Relaxed structures: amorphous SiO2/HfO2 with an oxide layer of 75% Nd and 25% Nb

Each slab has the added oxide between SiO2 below and HfO2 above. Learned potentials melted, quenched and relaxed it. DFT then relaxed only its middle, for up to 12 steps.

A slab (Hf24Nb2Nd6O110Si24), relaxed in r2SCAN:
166
Lattice="10.5 0 0 0 10.5 0 0 0 29" pbc="T T F"
O 3.287 2.171 5.12
O 3.533 9.895 5.064
O 1.272 0.677 5.153
O 3.229 7.18 5.413
O 9.991 2.781 5.507
O 2.45 4.68 5.63
Si 2.821 0.724 5.667
O 5.011 3.895 5.807
O 9.232 0.253 5.856
Si 0.002 1.269 5.914
O 7.404 2.807 5.963
Si 3.462 3.5 6.027
Si 3.416 8.642 6.094
Si 2.376 6.126 6.325
Si 8.826 3.444 6.434
O 8.62 5.064 6.533
O 0.836 6.633 6.487
Si 6.089 3.212 6.811
O 1.993 8.897 6.89
O 4.726 8.61 7.027
O 7.237 9.408 6.981
O 6.768 6.92 7.227
Si 8.752 9.887 7.155
O 3.221 0.674 7.273
O 9.786 8.64 7.328
Si 0.744 7.982 7.417
O 0.48 1.343 7.473
O 5.498 1.942 7.633
O 3.233 3.182 7.626
Si 7.53 5.58 7.649
Si 6.188 8.374 7.645
O 3.021 6.167 7.84
O 6.457 4.384 7.862
O 9.069 2.975 7.976
Si 3.953 1.817 8.175
O 8.807 0.345 8.475
Si 9.789 1.639 8.534
O 8.365 5.919 9.019
O 1.093 7.617 8.976
O 6.11 8.511 9.226
Si 2.518 6.796 9.268
O 3.782 1.441 9.723
O 3.566 7.921 9.78
O 10.23 1.836 10.027
O 2.197 5.697 10.415
Si 5.056 8.211 10.405
Si 8.528 6.038 10.657
O 4.366 3.685 10.916
Si 3.499 2.396 11.029
O 1.899 2.634 11.123
O 10.181 6.112 11.064
O 8.12 7.552 11.139
O 1.2 0.011 11.311
Si 0.712 1.554 11.268
Nd 10.078 8.689 11.334
O 7.785 4.865 11.391
O 5.444 7.028 11.399
O 5.033 9.494 11.384
Si 1.202 6.082 11.668
O 1.577 7.624 12.034
Nd 5.688 4.928 12.166
O 8.589 10.224 12.209
O 3.805 1.547 12.436
Nd 3.027 9.438 12.463
O 10.347 1.831 12.595
O 1.283 5.185 13.022
Nd 6.723 8.598 12.98
Si 9.106 0.947 13.129
O 7.891 1.98 13.345
O 9.828 8.171 13.652
O 3.838 5.275 13.803
Si 3.312 1.776 14.009
O 6.584 6.447 13.969
O 2.34 3.045 14.143
Si 2.395 4.68 14.148
O 4.409 8.59 14.097
O 6.097 0.104 14.244
O 6.375 3.9 14.304
O 2.774 0.307 14.413
O 9.619 0.275 14.537
Nb 6.551 1.93 14.666
O 8.741 4.988 14.912
Si 7.18 5.223 14.89
Si 9.603 9.206 14.887
O 4.571 1.944 15.029
Nd 10.288 6.375 15.504
Nd 4.593 6.76 15.541
O 1.923 5.276 15.597
O 8.284 8.657 15.615
Hf 4.551 10.043 15.622
O 0.367 8.767 15.863
O 7.311 1.583 16.219
O 6.57 5.596 16.348
O 3.125 8.627 16.402
O 5.817 8.749 16.389
Nb 1.571 8.749 17.348
O 3.871 0.473 17.475
O 1.132 0.071 17.646
O 3.81 6.328 17.646
O 8.905 6.766 17.605
O 1.043 6.855 17.556
Hf 7.554 8.704 17.574
O 0.984 3.382 17.705
O 3.475 3.411 17.811
O 8.856 10.443 17.795
O 6.266 3.386 17.901
O 8.701 3.469 17.981
Hf 2.217 5.058 18.007
Hf 2.21 1.783 18.122
Hf 7.374 5.145 18.223
Hf 7.433 1.676 18.299
O 6.465 10.205 18.439
O 6.497 7.251 18.549
O 0.803 8.671 19.231
Hf 4.733 0.035 19.31
Hf 4.844 3.427 19.332
Hf 10.137 3.442 19.335
Hf 10.047 6.925 19.308
Hf 10.091 10.416 19.328
Hf 4.742 6.815 19.351
O 0.742 5.209 19.451
O 0.749 1.67 19.554
O 5.926 1.718 19.698
O 5.939 5.118 19.658
O 8.778 8.629 19.732
O 3.85 8.686 19.657
O 3.39 1.649 19.781
O 8.752 1.635 19.842
O 3.38 5.139 19.802
O 8.729 5.267 19.83
O 4.625 3.419 21.458
O 9.878 3.414 21.474
O 4.626 6.921 21.454
O 9.877 6.916 21.475
O 4.625 10.422 21.458
O 9.876 10.412 21.472
O 2.1 3.419 21.656
O 7.352 3.422 21.663
O 2.097 6.919 21.652
O 7.354 6.924 21.663
O 2.097 10.416 21.653
O 7.35 10.425 21.665
Hf 3.217 1.669 21.939
Hf 3.216 5.171 21.939
Hf 3.216 8.669 21.937
Hf 8.468 1.672 21.959
Hf 8.469 5.172 21.959
Hf 8.468 8.675 21.957
Hf 5.878 3.423 23.046
Hf 5.878 6.924 23.043
Hf 5.877 10.424 23.047
Hf 0.637 3.416 23.054
Hf 0.636 6.917 23.053
Hf 0.635 10.415 23.052
O 4.587 1.675 23.415
O 9.845 1.666 23.427
O 4.585 5.176 23.413
O 9.841 5.164 23.432
O 4.585 8.673 23.411
O 9.841 8.672 23.431
O 1.787 1.665 23.471
O 7.028 1.675 23.481
O 1.783 5.17 23.471
O 7.025 5.174 23.476
O 1.785 8.664 23.471
O 7.025 8.675 23.477

A slab (Hf24Nb2Nd6O110Si24), relaxed in r2SCAN:
166
Lattice="10.5 0 0 0 10.5 0 0 0 29" pbc="T T F"
O 6.418 1.572 5.054
O 6.151 4.342 5.08
O 4.098 6.416 5.055
O 1.29 6.825 5.099
O 8.534 3.008 5.227
O 9.166 7.465 5.199
O 7.341 9.453 5.361
O 0.769 2.7 5.626
Si 6.956 3.012 5.623
O 6.619 6.899 5.631
O 4.811 10.078 5.619
O 10.021 4.987 5.689
Si 5.498 5.743 5.687
Si 6.309 0.128 5.813
Si 10.364 6.546 5.829
Si 2.75 7.057 5.794
Si 7.791 7.989 5.914
Si 9.867 3.431 6.034
O 2.774 8.665 6.025
O 2.642 0.963 6.084
Si 3.431 10.082 6.448
Si 2.055 2.389 6.582
O 3.116 3.634 6.602
O 5.06 5.32 7.194
O 2.64 6.227 7.188
O 6.863 2.955 7.256
O 6.517 0.387 7.398
O 10.346 6.828 7.44
Si 3.524 4.917 7.547
O 8.091 8.083 7.521
O 9.66 3.035 7.609
O 1.585 2.335 8.14
O 3.594 10.123 8.054
Si 6.589 1.735 8.284
Si 9.029 7.041 8.36
O 8.13 5.674 8.534
Si 0.092 2.39 8.775
O 5.059 1.757 8.873
O 3.396 4.452 9.092
Si 4.315 0.351 9.321
O 9.946 0.984 9.351
O 7.542 1.821 9.562
O 5.804 5.143 9.63
O 9.659 7.556 9.744
O 5.51 9.837 9.788
Si 7.177 5.931 9.891
O 6.84 7.554 9.867
O 0.185 3.327 10.092
Si 8.614 0.895 10.309
Si 4.434 4.715 10.311
Si 6.63 8.995 10.535
O 8.022 9.888 10.541
O 3.374 0.663 10.558
O 3.771 6.032 11.107
Si 0.016 7.757 11.082
O 1.082 6.534 11.311
O 0.775 9.142 11.259
O 7.655 5.582 11.368
O 4.692 3.688 11.514
Si 0.65 3.269 11.629
O 8.926 1.468 11.806
O 2.028 4.147 11.772
Si 2.36 5.749 11.861
O 6.087 8.702 12.062
O 1.135 1.86 12.276
Nd 3.519 1.93 12.32
O 9.379 7.779 12.277
O 9.993 3.958 12.531
Nd 10.417 10.383 12.855
O 6.991 3.385 13.093
Nd 6.188 5.704 13.07
Nb 8.651 2.932 13.397
O 2.721 6 13.43
Si 5.51 9.212 13.496
O 4.126 10.102 13.485
Si 9.191 7.396 13.844
O 6.585 10.325 14.025
O 0.071 6.608 14.244
O 7.886 6.626 14.282
O 8.758 1.188 14.428
O 5.424 7.884 14.408
O 9.306 8.88 14.543
O 3.355 1.861 14.818
Nb 1.819 6.828 14.898
O 2.804 8.328 15.005
O 1.059 10.364 14.964
Si 7.386 0.666 15.127
O 8.863 3.756 15.093
Hf 3.074 10.412 15.233
O 6.013 4.836 15.319
O 6.478 1.811 15.885
Nd 4.348 3.358 16.303
O 2.236 5.698 16.309
Hf 10.019 9.63 16.286
O 7.77 10.226 16.41
Hf 7.597 4.07 16.568
Nd 5.81 7.126 16.561
O 0.706 7.944 16.562
O 4.23 10.263 16.901
O 0.363 0.663 17.369
O 8.493 5.488 17.504
Hf 6.086 0.424 17.672
O 5.658 5.078 17.737
O 3.766 7.405 17.712
O 8.508 2.654 17.789
Hf 1.726 6.964 17.947
O 2.806 3.246 17.971
Nd 0.568 3.101 18.109
O 5.222 2.159 18.155
O 9.432 9.139 18.207
O 6.086 8.921 18.351
O 0.535 5.542 18.635
O 1.989 8.726 19.057
Hf 0.665 10.309 19.125
Hf 4.095 8.821 19.189
O 7.256 0.46 19.341
O 7.308 6.904 19.438
O 1.722 1.431 19.474
Hf 3.646 2.188 19.518
Hf 9.048 5.633 19.475
Hf 8.059 8.85 19.621
Hf 8.113 2.306 19.725
Hf 5.759 5.454 19.652
O 7.293 4.149 19.83
O 4.392 0.264 19.896
O 9.788 3.641 20.03
O 9.648 0.461 20.171
O 4.526 3.899 20.174
O 4.703 7.23 20.161
O 9.649 7.463 20.151
O 3.225 2.103 21.764
O 8.475 2.103 21.767
O 3.225 5.605 21.764
O 8.475 5.603 21.766
O 3.226 9.102 21.764
O 8.476 9.101 21.766
O 0.503 2.1 21.966
O 5.754 2.102 21.962
O 0.503 5.599 21.965
O 5.754 5.601 21.961
O 0.504 9.1 21.963
O 5.754 9.102 21.961
Hf 4.643 0.353 22.248
Hf 4.642 3.852 22.247
Hf 4.641 7.352 22.247
Hf 9.893 0.348 22.251
Hf 9.891 3.849 22.252
Hf 9.891 7.349 22.252
Hf 1.979 2.099 23.351
Hf 7.228 2.1 23.352
Hf 1.979 5.599 23.351
Hf 7.228 5.601 23.352
Hf 1.98 9.098 23.35
Hf 7.227 9.101 23.351
O 8.525 0.35 23.724
O 3.276 0.351 23.721
O 3.274 3.851 23.72
O 8.524 3.852 23.725
O 3.275 7.352 23.723
O 8.524 7.352 23.726
O 0.834 0.348 23.777
O 6.083 0.352 23.773
O 0.833 3.849 23.779
O 6.083 3.853 23.775
O 0.835 7.349 23.776
O 6.083 7.352 23.773

A slab (Hf24Nb2Nd6O110Si24), relaxed in r2SCAN:
166
Lattice="10.5 0 0 0 10.5 0 0 0 30" pbc="T T F"
O 2.559 4.74 5.481
O 4.433 6.752 5.495
O 5.259 4.156 5.551
O 10.474 4.151 5.818
Si 4.066 5.213 5.929
O 2.59 8.597 5.927
O 5.955 1.586 6.035
O 5.133 9.379 5.991
O 7.864 3.404 6.229
O 10.284 9.016 6.206
Si 4.122 8.143 6.334
Si 6.244 3.152 6.415
Si 1.242 4.993 6.433
O 0.971 6.608 6.464
O 7.634 10.082 6.492
Si 6.064 0.06 6.649
Si 1.165 8.214 6.635
Si 9.262 3.897 6.893
Si 8.955 9.348 7.131
O 3.843 5.244 7.528
O 9.126 5.378 7.535
O 8.441 7.936 7.705
O 4.256 7.725 7.932
O 5.896 3.523 7.961
O 1.379 4.453 7.984
O 5.434 0.229 8.149
O 9.848 2.943 8.107
O 1.408 8.662 8.168
O 6.817 6.023 8.308
O 9.446 10.3 8.345
Si 8.358 6.497 8.385
Si 3.867 6.323 8.722
Si 6.134 4.733 9.022
Si 0.545 3.571 9.082
O 2.552 6.639 9.537
Si 1.691 7.999 9.605
Si 5.768 0.35 9.723
O 4.841 5.451 9.702
Si 8.717 0.087 9.781
O 7.151 9.979 9.84
O 8.537 1.692 9.9
O 8.707 6.522 9.948
O 1.385 2.508 9.967
O 7.165 4.079 10.107
O 0.035 4.679 10.168
O 6.045 1.783 10.428
O 0.42 7.482 10.411
O 2.356 9.167 10.432
Si 7.448 2.606 10.704
Si 10.07 6.132 10.714
O 4.715 10.153 10.739
O 9.293 9.873 11.075
Si 3.286 9.918 11.508
Si 1.66 2.217 11.562
O 2.313 0.728 11.746
O 6.127 6.977 11.729
O 8.044 2.701 12.195
Nd 6.952 8.965 12.208
O 0.201 1.951 12.271
O 2.689 3.229 12.255
O 9.981 6.099 12.293
O 5.065 4.455 12.542
O 3.348 9.117 12.846
Nd 0.219 9.875 12.847
Si 5.653 5.963 12.894
Si 9.287 2.26 13.194
Si 4.036 3.408 13.257
O 8.382 8.068 13.636
O 4.595 1.986 13.728
Si 0.131 6.406 13.747
O 8.91 0.784 13.795
O 6.984 5.723 13.837
O 4.527 6.729 13.755
O 1.413 5.466 13.941
O 0.683 7.931 13.971
O 5.782 9.616 14.059
O 9.709 3.331 14.249
Si 7.997 6.783 14.545
O 3.442 4.078 14.634
Hf 4.29 8.491 14.656
O 9.426 5.987 14.76
O 0.538 10.473 15.012
O 2.803 9.665 15.401
Nd 5.905 1.059 15.585
Nb 2.405 5.414 15.573
Nd 2.275 1.762 15.697
O 7.493 7.056 16.033
Nb 1.188 8.695 15.957
Hf 9.305 0.467 16.131
O 3.492 6.901 16.06
O 7.928 2.152 16.306
O 0.922 6.71 16.266
Nd 9.628 4.09 16.397
O 7.533 9.991 16.361
O 1.579 4.11 16.564
O 0.129 1.98 16.661
O 4.258 2.236 16.685
O 5.065 8.791 16.68
O 10.034 9.004 16.728
Hf 6.897 8.369 17.359
O 1.962 8.559 17.718
O 2.268 1.049 17.898
O 9.442 5.942 18.141
Hf 3.87 7.648 18.09
O 9.355 0.557 18.301
O 5.702 6.705 18.297
O 5.646 0.9 18.356
O 2.453 6.131 18.459
Hf 0.569 7.071 18.474
Nd 7.573 2.102 18.624
Hf 3.863 2.056 18.701
Hf 0.595 1.81 18.762
O 9.722 3.352 18.88
O 7.379 9.104 19.195
O 4.429 3.964 19.318
O 7.294 4.158 19.346
O 2.039 3.058 19.476
O 4.392 8.884 19.472
O 10.29 8.399 19.645
Hf 9.092 5.038 19.909
Hf 5.836 5.445 19.88
Hf 2.567 4.883 20.037
Hf 9.209 9.952 20.043
Hf 5.679 10.208 20.041
O 0.595 5.811 20.258
O 0.251 0.834 20.442
O 7.543 0.811 20.521
O 4.224 1.095 20.463
O 4.043 6.226 20.529
O 7.598 6.31 20.526
O 2.288 4.955 22.131
O 5.789 4.955 22.131
O 9.29 4.955 22.129
O 2.289 10.204 22.132
O 5.788 10.204 22.132
O 9.291 10.204 22.133
O 2.289 2.229 22.324
O 5.789 2.23 22.326
O 9.287 2.23 22.324
O 2.288 7.481 22.322
O 5.789 7.481 22.326
O 9.289 7.481 22.324
Hf 0.537 1.115 22.614
Hf 4.038 1.115 22.615
Hf 7.538 1.115 22.615
Hf 0.538 6.365 22.613
Hf 4.038 6.366 22.613
Hf 7.538 6.366 22.613
Hf 2.289 3.701 23.713
Hf 5.789 3.702 23.714
Hf 9.289 3.702 23.714
Hf 2.289 8.951 23.715
Hf 5.79 8.951 23.715
Hf 9.29 8.951 23.715
O 0.538 2.554 24.137
O 4.039 2.554 24.14
O 7.538 2.553 24.142
O 0.538 4.996 24.087
O 4.038 4.995 24.087
O 7.54 4.995 24.087
O 0.539 7.803 24.138
O 4.038 7.803 24.139
O 7.539 7.803 24.141
O 0.539 10.246 24.089
O 4.039 10.245 24.09
O 7.538 10.244 24.089

A slab (Hf24Nb2Nd6O110Si24), relaxed in r2SCAN:
166
Lattice="10.5 0 0 0 10.5 0 0 0 29" pbc="T T F"
O 8.712 0.802 5.004
O 0.924 1.578 5.119
O 3.571 0.845 5.171
O 9.361 3.34 5.246
O 3.072 6.178 5.16
O 2.744 3.464 5.26
O 8.337 8.736 5.445
O 6.132 10.405 5.402
Si 9.87 1.815 5.584
O 0.664 5.128 5.567
O 4.128 8.732 5.63
Si 2.43 1.911 5.688
O 8.807 6.131 5.655
Si 7.721 10.218 5.747
Si 2.249 4.91 5.808
Si 4.583 10.281 5.929
Si 9.651 4.77 5.99
Si 3.612 7.319 6.216
Si 8.448 7.494 6.486
O 4.711 6.505 7.094
O 9.931 1.533 7.187
O 7.008 7.413 7.18
O 2.352 7.602 7.226
O 2.51 1.845 7.315
O 2.392 4.998 7.433
O 7.852 10.403 7.36
O 4.439 0.126 7.532
O 9.295 4.494 7.562
O 9.434 7.773 7.764
O 7.606 2.42 7.856
O 6.715 4.896 7.944
Si 8.604 1.15 8.041
Si 6.062 6.389 7.955
Si 3.667 1.329 8.334
Si 7.96 3.932 8.315
Si 2.115 6.365 8.265
O 4.771 2.489 8.71
O 0.646 6.295 8.916
Si 10.283 7.678 9.11
O 1.01 8.79 9.298
O 8.945 0.69 9.524
O 5.651 6.782 9.491
O 2.997 6.944 9.576
O 3.104 0.844 9.763
O 4.047 4.718 9.803
O 8.443 3.907 9.851
Si 4.744 3.297 10.147
Si 4.368 6.2 10.317
O 9.227 7.707 10.307
Si 2.173 8.343 10.36
O 6.152 3.61 10.839
O 3.408 9.133 10.875
Si 9.009 0.782 11.128
O 3.832 2.65 11.336
Si 7.728 3.513 11.263
Si 3.578 0.965 11.366
O 10.485 1.216 11.527
O 1.313 7.615 11.465
O 7.975 1.921 11.628
Si 8.671 8.216 11.755
O 8.792 9.849 11.824
O 4.273 6.458 11.863
O 4.92 0.377 12.014
O 7.157 7.858 11.997
O 2.339 0.845 12.418
O 8.182 4.452 12.444
Nd 5.143 8.627 12.404
Si 0.961 1.637 12.728
O 1.06 3.218 12.792
O 9.649 7.492 12.886
Si 0.808 7.364 12.958
O 1.136 5.832 13.273
Nd 2.878 4.254 13.57
O 1.429 8.49 13.923
Nd 9.58 4.97 14.124
O 0.395 1.162 14.234
O 5.522 4.714 14.408
O 5.562 7.752 14.583
O 7.4 0.502 14.881
O 8.556 2.897 14.893
Nd 5.917 2.413 15.028
O 3.639 2.507 14.998
Nb 9.155 1.159 15.195
O 1.133 3.977 15.421
O 3.264 5.77 15.536
Nb 5.111 6.127 15.492
O 9.531 9.566 15.477
O 0.327 6.763 15.583
O 8.313 6.778 15.723
Hf 0.773 8.728 15.786
Nd 7.196 8.87 15.889
O 2.346 10.006 16.252
Nd 1.85 1.962 16.364
Hf 1.424 5.509 16.642
O 9.748 1.339 16.939
Si 9.139 6.906 17.127
O 4.855 7.92 17.113
O 5.886 10.361 17.136
O 6.054 2.598 17.239
O 5.747 5.566 17.16
Hf 3.929 9.692 17.429
O 9.797 5.442 17.474
O 2.257 7.196 17.578
O 10.31 8.034 17.691
O 7.897 7.535 18.05
O 1.368 4.247 18.271
O 3.941 0.973 18.402
O 1.196 1.112 18.453
Hf 6.146 4.004 18.601
Hf 4.264 6.703 18.625
O 4.151 4.665 18.741
Hf 6.363 0.97 18.819
O 8.025 2.11 18.844
Hf 9.694 0.997 19.1
O 2.987 9.134 19.133
O 8.164 10.061 19.143
O 7.818 4.832 19.153
Hf 1.264 7.89 19.292
Hf 9.658 4.54 19.357
Hf 2.526 0.704 19.816
Hf 7.308 8.32 19.77
O 5.631 2.599 19.947
Hf 2.549 4.399 19.881
O 2.697 6.486 19.943
O 5.794 6.711 19.86
O 5.791 9.644 19.903
O 10.346 2.752 20.011
O 0.095 6.24 19.978
O 0.49 9.749 20.002
O 2.578 2.574 20.366
O 4.032 0.987 21.605
O 9.285 0.981 21.603
O 4.033 4.475 21.596
O 9.287 4.493 21.595
O 4.038 7.964 21.602
O 9.29 7.992 21.594
O 1.311 0.983 21.81
O 6.557 0.985 21.799
O 1.31 4.486 21.797
O 6.562 4.484 21.783
O 1.317 7.987 21.794
O 6.563 7.98 21.785
Hf 0.198 2.736 22.088
Hf 5.441 2.735 22.085
Hf 0.198 6.238 22.081
Hf 5.442 6.23 22.08
Hf 0.198 9.733 22.093
Hf 5.449 9.729 22.083
Hf 2.783 0.982 23.193
Hf 8.029 0.985 23.184
Hf 2.782 4.482 23.184
Hf 8.026 4.488 23.176
Hf 2.781 7.978 23.186
Hf 8.031 7.983 23.176
O 9.318 2.742 23.55
O 9.318 6.242 23.547
O 4.073 9.725 23.55
O 1.631 2.736 23.618
O 4.072 2.735 23.562
O 6.879 2.741 23.609
O 1.628 6.236 23.614
O 4.071 6.221 23.556
O 6.877 6.234 23.605
O 1.633 9.728 23.623
O 6.882 9.731 23.607
O 9.321 9.734 23.559

A slab (Hf24Nb2Nd6O110Si24), relaxed in r2SCAN:
166
Lattice="10.5 0 0 0 10.5 0 0 0 30" pbc="T T F"
O 4.519 5.859 5.468
O 6.736 7.377 5.606
O 4.384 8.617 5.569
O 4.951 3.143 5.802
O 8.844 5.83 5.945
O 5.227 0.574 6.004
Si 5.155 7.275 5.99
O 8.979 3.137 6.144
O 2.621 10.382 6.256
O 0.638 4.596 6.401
Si 4.517 4.554 6.459
Si 8.043 7.101 6.541
Si 4.161 9.939 6.476
O 8.569 0.456 6.65
O 9.036 8.365 6.603
O 1.422 2.11 6.711
Si 9.541 4.578 6.66
Si 5.426 1.963 6.819
Si 8.461 1.982 7.166
O 3.075 4.313 7.152
Si 1.598 0.597 7.292
Si 1.624 3.633 7.266
O 6.899 2.22 7.385
Si 9.264 9.726 7.44
O 0.322 10.137 7.485
O 5.689 4.797 7.565
O 5.017 7.252 7.617
O 7.51 6.721 8.039
O 4.37 9.854 8.115
O 4.508 1.939 8.173
O 9.303 4.631 8.294
Si 6.006 6.187 8.338
O 9.339 2.092 8.547
O 2.257 0.732 8.77
O 1.1 3.578 8.819
O 8.564 9.489 8.907
Si 3.866 0.668 8.957
Si 10.008 3.449 9.179
O 5.659 6.048 9.874
Si 9.249 9.675 10.399
O 4.143 0.627 10.489
O 10.017 0.61 10.559
O 10.367 8.529 10.704
O 9.864 3.294 10.811
O 2.581 7.988 11.334
Si 5.86 6.112 11.47
Si 9.908 1.826 11.597
O 8.081 9.774 11.561
O 7.416 6.378 11.848
Si 1.043 8.251 11.833
O 6.095 1.046 12.001
Si 4.485 0.765 12.059
O 5.147 7.474 12.065
O 5.446 4.774 12.224
O 8.455 1.832 12.355
Si 3.747 8.235 12.501
Si 7.475 0.498 12.559
O 0.54 6.976 12.699
O 1.245 9.636 12.655
O 4.254 9.774 12.668
O 0.501 1.684 12.766
O 3.76 1.925 12.828
Nd 8.053 4.449 12.951
Nd 7.303 8.034 13.647
Si 0.733 0.313 13.661
O 3.231 7.712 13.905
Nd 4.167 3.793 14.024
O 0.187 4.625 14.05
O 7.381 10.37 14.011
Si 0.003 6.277 14.091
O 8.896 6.417 14.06
O 6.471 3.751 14.381
O 10.007 10.126 14.404
O 1.97 0.526 14.704
O 8.834 3.468 15.124
O 0.791 6.906 15.343
O 1.941 3.51 15.437
Si 0.068 3.612 15.46
O 6.472 7.367 15.49
Nd 2.134 8.822 15.558
Si 7.303 3.478 15.747
O 4.225 5.275 15.806
O 0.18 1.992 15.852
O 4.034 2.233 15.994
Nd 8.838 0.436 16.224
O 6.982 1.97 16.218
Nb 2.207 1.701 16.353
O 0.045 4.477 16.842
O 6.972 4.606 16.826
Nd 2.176 5.594 16.778
Hf 5.395 6.479 16.815
O 3.362 10.487 16.945
O 3.606 7.626 16.961
Hf 5.324 1.051 17.142
O 6.715 10.088 17.105
O 0.455 9.793 17.207
O 1.762 2.14 18.132
O 5.709 2.496 18.501
O 8.904 0.116 18.601
O 5.38 5.395 18.595
O 1.656 7.833 18.627
O 5.544 7.97 18.568
Hf 3.543 8.975 18.644
O 8.751 2.852 18.657
O 8.72 5.428 18.698
O 8.89 8.202 18.755
Hf 7.035 4.23 18.933
Hf 10.342 4.252 18.917
O 1.73 5.006 18.859
O 4.93 0.057 19.028
Nb 0.129 9.405 19.03
Hf 7.144 9.358 18.99
O 2.099 10.231 19.43
Hf 8.806 1.521 20.167
Hf 1.77 1.562 20.164
Hf 8.777 6.77 20.243
Hf 5.434 1.591 20.283
Hf 1.827 6.529 20.26
Hf 5.263 6.641 20.257
O 7.119 0.349 20.377
O 0.005 0.352 20.39
O 0.137 2.861 20.53
O 7.039 5.574 20.517
O 10.463 5.594 20.506
O 3.666 8.213 20.535
O 3.568 2.358 20.628
O 3.585 5.676 20.612
O 7.05 2.899 20.678
O 7.077 8.132 20.684
O 0.094 8.15 20.66
O 1.832 6.983 22.329
O 5.325 6.979 22.333
O 8.824 6.98 22.33
O 1.836 1.727 22.354
O 5.328 1.725 22.355
O 8.823 1.725 22.355
O 1.832 4.254 22.539
O 5.328 4.252 22.549
O 8.828 4.251 22.544
O 1.835 9.51 22.527
O 5.337 9.508 22.53
O 8.832 9.509 22.528
Hf 0.081 3.139 22.836
Hf 3.579 3.136 22.841
Hf 7.077 3.137 22.842
Hf 0.083 8.394 22.807
Hf 3.584 8.391 22.809
Hf 7.083 8.39 22.811
Hf 1.835 0.469 23.931
Hf 5.335 0.469 23.934
Hf 8.833 0.469 23.933
Hf 1.831 5.732 23.918
Hf 5.328 5.732 23.925
Hf 8.83 5.731 23.92
O 0.082 1.765 24.306
O 3.582 1.763 24.315
O 7.077 1.766 24.316
O 0.079 7.024 24.279
O 3.577 7.023 24.286
O 7.077 7.024 24.288
O 0.084 9.821 24.345
O 3.586 9.82 24.345
O 0.082 4.584 24.354
O 3.576 4.581 24.361
O 7.08 4.584 24.359
O 7.087 9.82 24.35
